Relaxed surfaces of PtPd4ZnI (P4/mmm)

Miller indices refer to the conventional cell with roughly a = 4.0 Å, c = 7.6 Å. A slab's termination, or an adsorbate's site, needn't be the most stable one. Unless it was free, the lattice is the bulk crystal's, which may come from another functional.

A (001) slab (4 I, 16 Pd, 4 Pt and 4 Zn atoms), relaxed in r2SCAN:
28
Lattice="5.6608 0 0 0 5.6608 0 0 0 29.5358" pbc="T T F"
I 0 0 7.284
Pd 1.435 1.435 9.128
Pd 4.226 1.435 9.128
Pd 1.435 4.226 9.128
Pd 4.226 4.226 9.128
Zn 2.83 0 10.911
Zn 0 2.83 10.911
Pt 2.83 2.83 10.931
Pt 0 0 10.963
Pd 1.41 1.41 12.77
Pd 4.251 1.41 12.77
Pd 1.41 4.251 12.77
Pd 4.251 4.251 12.77
I 2.83 2.83 14.689
I 0 0 14.847
Pd 1.421 1.421 16.766
Pd 4.24 1.421 16.766
Pd 1.421 4.24 16.766
Pd 4.24 4.24 16.766
Pt 0 0 18.605
Zn 2.83 0 18.625
Zn 0 2.83 18.625
Pt 2.83 2.83 18.573
Pd 1.395 1.395 20.408
Pd 4.265 1.395 20.408
Pd 1.395 4.265 20.408
Pd 4.265 4.265 20.408
I 2.83 2.83 22.252

A (100) slab (8 I, 32 Pd, 8 Pt and 8 Zn atoms), relaxed in r2SCAN:
56
Lattice="4.0028 0 0 0 15.2558 0 0 0 30.2912" pbc="T T F"
Pd 0 6.156 7.258
Pd 0 9.099 7.258
Zn 2.001 7.628 7.519
I 0 3.709 8.675
I 0 11.546 8.675
Pd 2.001 1.767 9.226
Pd 2.001 13.489 9.226
Pd 2.001 5.698 9.285
Pd 2.001 9.557 9.285
Pt 0 0 9.435
Pt 0 7.628 9.478
Zn 2.001 0 11.226
Pd 0 1.949 11.199
Pd 0 5.661 11.231
Zn 2.001 7.628 11.232
Pd 0 9.594 11.231
Pd 0 13.307 11.199
Pt 0 0 13.164
Pd 2.001 1.821 13.17
I 0 3.793 13.152
Pd 2.001 5.794 13.177
Pt 0 7.628 13.15
Pd 2.001 9.462 13.177
I 0 11.463 13.152
Pd 2.001 13.435 13.17
Pd 0 1.83 15.149
Pd 0 5.798 15.142
Zn 2.001 7.628 15.139
Pd 0 9.458 15.142
Pd 0 13.426 15.149
Zn 2.001 0 15.152
Pt 0 0 17.141
Pd 2.001 1.834 17.114
I 0 3.835 17.139
Pd 2.001 5.807 17.121
Pt 0 7.628 17.127
Pd 2.001 9.449 17.121
I 0 11.42 17.139
Pd 2.001 13.422 17.114
Zn 2.001 0 19.059
Pd 0 1.967 19.06
Pd 0 5.679 19.092
Zn 2.001 7.628 19.065
Pd 0 9.577 19.092
Pd 0 13.289 19.06
Pt 0 0 20.814
Pt 0 7.628 20.857
Pd 2.001 1.929 21.006
Pd 2.001 13.326 21.006
Pd 2.001 5.861 21.066
Pd 2.001 9.395 21.066
I 0 3.919 21.616
I 0 11.337 21.616
Zn 2.001 0 22.772
Pd 0 1.472 23.033
Pd 0 13.784 23.033

A (112) slab (5 I, 20 Pd, 5 Pt and 5 Zn atoms), relaxed in r2SCAN:
35
Lattice="5.6608 0 0 0 9.4989 0 0 0 23.4823" pbc="T T F"
I 0 3.143 6.915
Pd 1.371 0.525 7.243
Pd 4.29 0.525 7.243
Pd 1.412 5.582 7.303
Pd 4.249 5.582 7.303
Zn 0 7.807 7.364
Pt 2.83 7.791 7.41
I 2.83 1.505 9.396
Pd 1.395 3.845 9.478
Pd 4.266 3.845 9.478
Zn 2.83 6.128 9.545
Pt 0 6.148 9.563
Pd 1.425 8.492 9.572
Pd 4.236 8.492 9.572
Pd 1.41 2.118 11.708
Pd 4.25 2.118 11.708
Zn 0 4.439 11.741
Pt 2.83 4.439 11.741
I 0 9.188 11.741
Pd 1.41 6.759 11.775
Pd 4.25 6.759 11.775
Pd 1.425 0.386 13.91
Pd 4.236 0.386 13.91
Pt 0 2.729 13.919
Zn 2.83 2.75 13.938
Pd 1.395 5.032 14.004
Pd 4.266 5.032 14.004
I 2.83 7.372 14.086
Zn 0 1.07 16.118
Pt 2.83 1.087 16.073
Pd 1.412 3.296 16.179
Pd 4.249 3.296 16.179
Pd 1.371 8.352 16.239
Pd 4.29 8.352 16.239
I 0 5.735 16.568

A (212) slab (14 I, 56 Pd, 14 Pt and 14 Zn atoms), relaxed in r2SCAN:
98
Lattice="8.6144 0 0 -3.7199 17.5103 0 0 0 25.7023" pbc="T T F"
Pd 0.454 1.125 7.31
Pd 2.622 14.433 7.437
Zn 3.768 16.674 7.444
I -0.275 14.545 7.83
I 1.433 5.906 7.89
Pd -0.403 3.69 8.146
I -0.504 10.369 8.156
Pd 1.326 16.872 8.186
Pt 6.648 1.514 8.287
Pd 3.225 8.124 8.265
Pt 4.609 10.375 8.428
Pd -2.189 12.469 8.388
Pd 5.245 14.897 8.544
Pd -1.274 6.141 8.82
Pd 2.027 10.614 8.847
Pd 4.156 1.888 8.858
Zn 3.842 12.744 8.928
Zn 5.769 4.038 8.955
I 1.585 2.185 9.479
Pd 6.435 8.698 9.463
Pd 3.216 4.438 9.566
Pt 4.846 6.524 9.709
Pd 1.338 13.151 9.653
Pd 4.692 17.5 9.741
Pt 2.945 15.393 9.867
Zn 5.807 0.365 10.53
Pd 2.302 6.905 10.476
Pd 0.393 15.657 10.483
Pd 7.477 2.568 10.561
Zn 3.908 9.104 10.557
Pd 5.705 11.193 10.628
I -2.204 15.971 11.137
I -0.365 7.41 11.169
Pt 3.004 11.678 11.249
Pd 4.703 13.816 11.19
Pd 3.306 0.75 11.256
Pt 4.843 3.003 11.261
Pd 6.524 5.14 11.303
Pd 1.394 9.502 11.269
Pd 2.26 3.243 12.041
Pd 5.614 7.682 12.039
Pd 0.433 11.956 11.985
Zn 3.966 5.423 12.06
Zn 2.136 14.135 12.07
Pd 3.793 16.405 12.172
Pd 6.439 1.437 12.847
Pd 1.437 5.776 12.801
I -2.134 12.299 12.813
I -0.411 3.631 12.89
Pt 3.034 7.965 12.851
Pd 4.632 10.154 12.901
Pd -0.37 14.493 12.855
Pt 1.175 16.72 12.851
Pd -1.444 17.035 13.53
Zn 3.933 1.795 13.633
Zn 2.103 10.507 13.643
Pd 5.636 3.974 13.718
Pd 0.455 8.248 13.663
Pd 3.809 12.687 13.662
Pd 4.675 6.428 14.433
Pd -0.455 10.79 14.4
Pt 1.226 12.927 14.441
Pd 2.763 15.18 14.447
Pd 1.366 2.114 14.512
Pt 3.065 4.251 14.453
I 6.434 8.52 14.533
I 4.553 17.469 14.565
Pd 0.364 4.737 15.075
Zn 2.161 6.825 15.145
Pd -1.408 13.361 15.142
Pd 5.676 0.273 15.219
Pd 3.767 9.025 15.226
Zn 0.262 15.565 15.173
Pt 3.124 0.536 15.836
Pd 4.731 2.778 16.049
Pt 1.223 9.406 15.993
Pd -2.343 15.94 15.961
Pd 2.853 11.492 16.137
Pd -0.366 7.232 16.24
I 4.484 13.745 16.223
Zn 0.3 11.892 16.747
Zn 2.227 3.186 16.775
Pd 1.913 14.042 16.845
Pd 4.042 5.315 16.855
Pd -1.271 9.789 16.882
Pd 0.824 1.033 17.158
Pd -0.356 3.461 17.314
Pt 1.46 5.555 17.274
Pd 2.844 7.806 17.438
Pt -0.579 14.416 17.415
I 6.573 5.561 17.546
Pd 1.023 16.568 17.516
Pd -2.143 12.24 17.556
I 4.636 10.024 17.813
I 6.344 1.385 17.873
Pd 3.447 1.497 18.265
Zn -1.418 16.766 18.259
Pd -2.999 14.805 18.393

A (312) slab (9 I, 36 Pd, 9 Pt and 9 Zn atoms), relaxed in r2SCAN:
63
Lattice="9.4989 0 0 2.7519 10.7099 0 0 0 23.9494" pbc="T T F"
I 9.335 8.63 7.134
Pd 1.981 0.472 7.262
Pd 3.906 6.366 7.321
Pd 8.323 5.919 7.384
Pt 7.804 3.286 7.512
Zn 4.743 8.703 7.453
Pd 7.084 0.62 7.7
I 4.527 1.58 7.66
Pd 11.946 9.633 8.092
Pd 5.489 4.245 8.328
Zn 9.444 1.508 8.43
Pd 10.107 4.102 8.412
Pd 6.958 9.581 8.442
Pt 6.183 6.911 8.609
I 2.983 4.855 9.339
Pd 2.339 2.157 9.481
Pd 8.546 7.519 9.61
Zn 7.805 4.878 9.695
Pd 3.825 7.638 9.728
Pt 4.544 10.247 9.733
Pd 7.004 2.315 9.774
Pd 8.827 0.267 10.655
Pd 4.063 0.44 10.818
Pt 9.527 2.88 10.802
Pd 5.467 5.604 10.827
I 10.933 8.306 10.795
Zn 6.146 8.411 10.799
Pd 10.116 5.546 10.851
Pd 2.385 3.652 11.856
Pd 8.397 9.072 11.879
Zn 1.687 1.063 11.975
I 6.436 1.063 11.975
Pt 7.812 6.418 11.975
Pd 7.227 3.764 12.07
Pd 3.741 9.183 12.094
Pd 8.809 1.685 13.131
Zn 9.479 4.424 13.15
Pd 10.157 7.232 13.122
Pd 5.508 7.289 13.099
Pt 6.097 9.956 13.147
I 4.691 4.529 13.155
Pd 4.045 1.858 13.295
Pt 1.582 2.588 14.217
Pd 2.3 5.197 14.221
Pd 8.62 10.52 14.176
Pd 7.078 5.316 14.339
Zn 7.819 7.957 14.254
Pd 3.786 10.679 14.468
I 3.142 7.981 14.61
Pt 9.442 5.924 15.34
Zn 3.428 0.617 15.519
Pd 8.666 3.254 15.508
Pd 5.518 8.733 15.538
Pd 10.135 8.59 15.621
Pd 3.678 3.202 15.857
Pd 5.789 1.505 16.249
I 8.345 0.545 16.289
Pt 7.82 9.549 16.437
Zn 1.383 4.132 16.497
Pd 2.219 6.469 16.629
Pd 7.301 6.916 16.565
Pd 1.392 1.654 16.687
I 6.289 4.205 16.815

A (213) slab (16 I, 64 Pd, 16 Pt and 16 Zn atoms), relaxed in r2SCAN:
112
Lattice="9.4989 0 0 3.3735 17.5803 0 0 0 25.9898" pbc="T T F"
I 6.122 6.059 7.638
Pt 3.411 17.235 7.599
I 8.138 14.704 7.675
Pd 5.714 16.06 7.667
Pd 3.448 7.504 7.851
Zn 1.408 5.965 8.071
Zn 3.461 14.727 8.179
Pd 10.507 16.023 8.188
Pd 3.774 4.744 8.295
Pd 8.689 4.663 8.262
I 8.238 9.844 8.254
Pd 10.799 13.363 8.292
Pd 5.756 13.419 8.464
I 6.211 0.94 8.568
Pt 1.53 3.421 8.704
Pd 8.411 7.286 8.77
Pd 8.812 1.874 8.901
Pd 3.764 2.038 8.99
Pd 10.718 10.694 9.006
Pt 3.553 12.068 8.953
Pd 5.853 10.724 9.082
Zn 1.705 0.526 9.359
Zn 3.52 9.498 9.462
Pd 10.816 8.055 9.563
Pd 5.678 7.95 9.675
Pd 7.49 16.814 9.652
Pd 12.217 16.856 10.04
Pt 5.148 15.428 10.24
Pt 3.396 6.512 10.273
Pd 5.71 5.201 10.372
Pd 10.393 5.317 10.52
Pd 7.463 14.123 10.54
Pd 2.752 14.052 10.617
I 8.015 3.822 10.75
Zn 3.314 3.884 10.807
I 9.752 12.652 10.787
Zn 5.12 12.705 10.965
Pd 1.02 2.429 11.087
Pd 5.661 2.442 11.065
Pd 7.33 11.347 11.299
Pd 2.672 11.283 11.362
Pt 3.378 1.099 11.514
Pt 5.062 9.908 11.576
Pd 7.376 8.605 11.812
Pd 9.069 17.367 11.845
Pd 2.771 8.534 11.93
Pd 4.491 17.329 12.018
I 9.735 7.367 12.116
Zn 5.076 7.233 12.234
Zn 6.813 16.04 12.335
I 11.458 16.017 12.352
Pd 7.308 5.891 12.595
Pd 2.653 5.824 12.686
Pd 4.478 14.66 12.717
Pd 9.112 14.704 12.721
Pt 4.995 4.428 12.882
Pt 6.812 13.356 13.108
Pd 2.695 3.081 13.269
Pd 7.33 3.125 13.272
Pd 9.154 11.96 13.304
Pd 4.499 11.894 13.395
I 0.349 1.768 13.638
Zn 4.994 1.745 13.655
Zn 6.731 10.552 13.755
I 2.072 10.418 13.874
Pd 7.316 0.455 13.972
Pd 2.738 0.417 14.145
Pd 9.036 9.251 14.06
Pd 4.431 9.18 14.177
Pt 6.745 7.876 14.413
Pt 8.429 16.686 14.476
Pd 9.135 6.501 14.628
Pd 4.478 6.438 14.691
Pd 6.146 15.342 14.925
Pd 10.788 15.356 14.903
Zn 6.687 5.08 15.025
I 2.055 5.133 15.202
Zn 8.493 13.901 15.183
I 3.792 13.963 15.24
Pd 4.344 3.661 15.449
Pd 9.055 3.733 15.373
Pd 10.914 12.468 15.47
Pd 6.098 12.583 15.618
Pt 6.66 2.356 15.75
Pt 8.411 11.273 15.717
Pd 9.089 0.928 15.95
Pd 4.317 0.971 16.338
Pd 6.13 9.835 16.315
Pd 10.49 9.73 16.427
Zn 8.287 8.287 16.527
Zn 10.102 17.259 16.631
Pd 5.955 7.06 16.908
Pt 8.255 5.716 17.037
Pd 10.588 7.09 16.983
Pd 8.043 15.747 17
Pd 12.495 15.911 17.088
Pd 3.396 10.498 17.219
Pt 10.278 14.364 17.286
I 5.597 16.845 17.422
Pd 6.052 4.365 17.525
Pd 1.009 4.421 17.698
I 3.57 7.94 17.736
Pd 8.034 13.04 17.695
Pd 3.118 13.122 17.728
Pd 1.301 1.761 17.801
Zn 8.347 3.058 17.811
Zn 10.399 11.82 17.919
Pd 8.359 10.281 18.139
Pd 6.093 1.724 18.322
I 3.669 3.081 18.315
Pt 8.396 0.55 18.391
I 5.686 11.726 18.352

A (100) slab (4 I, 16 Pd, 4 Pt and 4 Zn atoms), relaxed in r2SCAN with the first 14 atoms held:
28
Lattice="4.0028 0 0 0 7.6279 0 0 0 28.2898" pbc="T T F"
Pt 0 0 11.143
Pd 2.001 1.814 11.143
I 0 3.814 11.143
Pd 2.001 5.814 11.143
Zn 2.001 0 13.144
Pd 0 1.814 13.144
Pd 0 5.814 13.144
Pt 0 0 15.146
Pd 2.001 1.814 15.146
I 0 3.814 15.146
Pd 2.001 5.814 15.146
Zn 2.001 0 17.147
Pd 0 1.814 17.147
Pd 0 5.814 17.147
I 0 3.814 6.843
Pd 2.001 1.764 7.243
Pd 2.001 5.864 7.243
Pt 0 0 7.427
Zn 2.001 0 9.215
Pd 0 1.957 9.186
Pd 0 5.671 9.186
Pt 0 0 19.02
Pd 2.001 1.896 19.143
Pd 2.001 5.732 19.143
I 0 3.814 19.762
Zn 2.001 0 20.959
Pd 0 1.464 21.24
Pd 0 6.164 21.24

A (320) slab (10 I, 40 Pd, 10 Pt and 10 Zn atoms), relaxed in r2SCAN with the first 28 atoms held:
70
Lattice="7.6279 0 0 0 14.4323 0 0 0 25.9368" pbc="T T F"
Pd 1.814 6.106 11.026
Pd 5.814 6.106 11.026
Pt 0 13.322 11.026
I 3.814 13.322 11.026
Zn 0 1.665 11.581
Pd 1.814 8.881 11.581
Pd 5.814 8.881 11.581
Pt 0 4.441 12.136
I 3.814 4.441 12.136
Pd 1.814 11.657 12.136
Pd 5.814 11.657 12.136
Pd 1.814 0 12.691
Pd 5.814 0 12.691
Zn 0 7.216 12.691
Pd 1.814 2.775 13.246
Pd 5.814 2.775 13.246
Pt 0 9.992 13.246
I 3.814 9.992 13.246
Pd 1.814 5.551 13.801
Pd 5.814 5.551 13.801
Zn 0 12.767 13.801
Pt 0 1.11 14.356
I 3.814 1.11 14.356
Pd 1.814 8.326 14.356
Pd 5.814 8.326 14.356
Zn 0 3.886 14.911
Pd 1.814 11.102 14.911
Pd 5.814 11.102 14.911
I 3.814 4.023 6.519
I 3.814 10.753 7.927
Pd 2.452 2.31 8.01
Pd 5.176 2.31 8.01
Pd 2.395 5.051 8.531
Pd 5.233 5.051 8.531
Zn 0 14.342 8.484
Pd 1.37 9.805 8.713
Pd 6.258 9.805 8.713
Pt 0 2.347 9.084
Pd 2.576 7.591 9.059
Pd 5.051 7.591 9.059
Pd 1.542 12.417 9.122
Pd 6.086 12.417 9.122
Zn 0 5.025 9.461
Pt 0 7.774 9.943
Pd 1.973 0.633 9.988
Pd 5.654 0.633 9.988
Pd 1.985 3.327 10.535
Pd 5.643 3.327 10.535
Zn 0 10.647 10.623
I 3.814 6.601 15.433
Pt 0 6.62 15.477
Pd 1.845 13.838 15.511
Pd 5.783 13.838 15.511
Zn 0 9.414 15.945
Pd 1.938 2.175 16.033
Pd 5.69 2.175 16.033
Pt 0 12.222 16.529
Pd 1.928 4.935 16.601
Pd 5.7 4.935 16.601
I 3.814 12.318 16.824
Zn 0 0.616 16.915
Pd 1.995 7.691 17.088
Pd 5.633 7.691 17.088
Pt 0 3.313 17.392
Pd 1.799 10.498 17.59
Pd 5.829 10.498 17.59
I 3.814 3.266 17.815
Zn 0 6.06 17.99
Pt 0 8.662 18.381
I 3.814 8.965 18.836

A (223) slab (9 I, 36 Pd, 9 Pt and 9 Zn atoms), relaxed in r2SCAN with the first 24 atoms held:
63
Lattice="5.6608 0 0 2.8304 17.4597 0 0 0 25.1451" pbc="T T F"
Pd 4.246 12.433 10.586
Pd 7.076 12.433 10.586
I 5.661 9.998 10.85
Pd 1.415 7.562 11.114
Pd 4.246 7.562 11.114
Pt 2.83 5.289 11.468
Zn 5.661 5.289 11.468
Pd 1.415 3.015 11.822
Pd 4.246 3.015 11.822
I 5.661 0.579 12.086
Pd 4.246 15.603 12.35
Pd 7.076 15.603 12.35
Zn 2.83 13.33 12.705
Pt 5.661 13.33 12.705
Pd 4.246 11.057 13.059
Pd 7.076 11.057 13.059
I 2.83 8.621 13.323
Pd 1.415 6.185 13.587
Pd 4.246 6.185 13.587
Zn 2.83 3.912 13.941
Pt 5.661 3.912 13.941
Pd 1.415 1.639 14.295
Pd 4.246 1.639 14.295
I 5.661 16.663 14.559
I 5.661 3.233 7.136
Pd 1.378 0.792 7.527
Pd 4.283 0.792 7.527
Zn 2.83 16.063 7.894
Pt 5.661 16.053 7.947
Pd 4.246 13.834 8.136
Pd 7.076 13.834 8.136
I 2.83 11.356 8.17
Pd 1.451 8.861 8.693
Pd 4.21 8.861 8.693
Zn 2.83 6.654 9.031
Pt 5.661 6.631 9.054
Pd 1.412 4.416 9.29
Pd 4.249 4.416 9.29
I 2.83 2.037 9.638
Pd 4.251 17.039 9.999
Pd 7.071 17.039 9.999
Pt 2.83 14.707 10.267
Zn 5.661 14.689 10.252
Pd 4.219 14.34 14.825
Pd 7.103 14.34 14.825
Pt 2.83 12.057 15.12
Zn 5.661 12.086 15.103
Pd 4.251 9.689 15.418
Pd 7.071 9.689 15.418
Pd 1.432 4.772 16.085
Pd 4.229 4.772 16.085
Pt 2.83 2.558 16.337
Zn 5.661 2.548 16.38
I 5.661 7.054 16.391
Pd 1.383 0.349 16.746
Pd 4.278 0.349 16.746
Pd 4.244 13.091 17.254
Pd 7.077 13.091 17.254
Pt 5.661 10.896 17.384
Zn 2.83 10.869 17.484
I 2.83 15.46 17.542
Pd 1.457 8.75 17.951
Pd 4.203 8.75 17.951

A (113) slab (12 I, 48 Pd, 12 Pt and 12 Zn atoms), relaxed in r2SCAN:
84
Lattice="5.6608 0 0 0 22.8285 0 0 0 25.629" pbc="T T F"
I 0 2.874 7.065
Pd 1.428 5.066 7.773
Pd 4.233 5.066 7.773
Pd 1.425 16.364 7.837
Pd 4.236 16.364 7.837
Zn 0 7.211 8.252
Pt 2.83 7.207 8.295
Pt 0 18.509 8.31
Zn 2.83 18.526 8.291
Pd 1.363 9.417 8.572
Pd 4.298 9.417 8.572
Pd 1.441 20.711 8.573
Pd 4.22 20.711 8.573
I 0 11.993 8.735
I 2.83 0.323 8.862
Pd 1.415 2.818 9.543
Pd 4.246 2.818 9.543
Pd 1.428 14.241 9.566
Pd 4.232 14.241 9.566
Zn 2.83 5.057 10.05
Pt 0 5.077 10.085
Zn 0 16.445 10.11
Pt 2.83 16.465 10.121
Pd 1.422 7.383 10.537
Pd 4.238 7.383 10.537
Pd 1.399 18.776 10.585
Pd 4.262 18.776 10.585
I 2.83 9.859 10.852
I 0 21.258 10.941
Pd 1.435 0.737 11.419
Pd 4.226 0.737 11.419
Pd 1.391 12.147 11.361
Pd 4.269 12.147 11.361
Zn 0 2.967 11.865
Pt 2.83 2.986 11.879
Pt 0 14.375 11.942
Zn 2.83 14.377 11.894
Pd 1.406 5.254 12.352
Pd 4.254 5.254 12.352
Pd 1.422 16.653 12.403
Pd 4.238 16.653 12.403
I 0 7.662 12.793
I 2.83 19.045 12.836
Pd 1.408 10.054 13.226
Pd 4.253 10.054 13.226
Pd 1.424 21.453 13.277
Pd 4.237 21.453 13.277
Pt 0 0.892 13.75
Zn 0 12.33 13.735
Pt 2.83 12.332 13.687
Zn 2.83 0.912 13.764
Pd 1.396 3.141 14.21
Pd 4.265 3.141 14.21
Pd 1.439 14.56 14.268
Pd 4.222 14.56 14.268
I 2.83 5.449 14.688
I 0 16.848 14.777
Pd 1.431 7.931 15.044
Pd 4.229 7.931 15.044
Pd 1.408 19.323 15.092
Pd 4.253 19.323 15.092
Pt 0 10.242 15.508
Zn 2.83 10.262 15.519
Pt 2.83 21.63 15.544
Zn 0 21.65 15.579
Pd 1.416 1.061 16.086
Pd 4.245 1.061 16.086
Pd 1.402 12.466 16.063
Pd 4.259 12.466 16.063
I 0 3.555 16.767
I 2.83 14.714 16.894
Pd 1.39 5.996 17.056
Pd 4.271 5.996 17.056
Pd 1.467 17.29 17.057
Pd 4.194 17.29 17.057
Zn 0 8.18 17.338
Pt 2.83 8.198 17.319
Pt 0 19.5 17.334
Zn 2.83 19.496 17.377
Pd 1.405 10.343 17.792
Pd 4.256 10.343 17.792
Pd 1.402 21.641 17.856
Pd 4.258 21.641 17.856
I 2.83 1.005 18.564
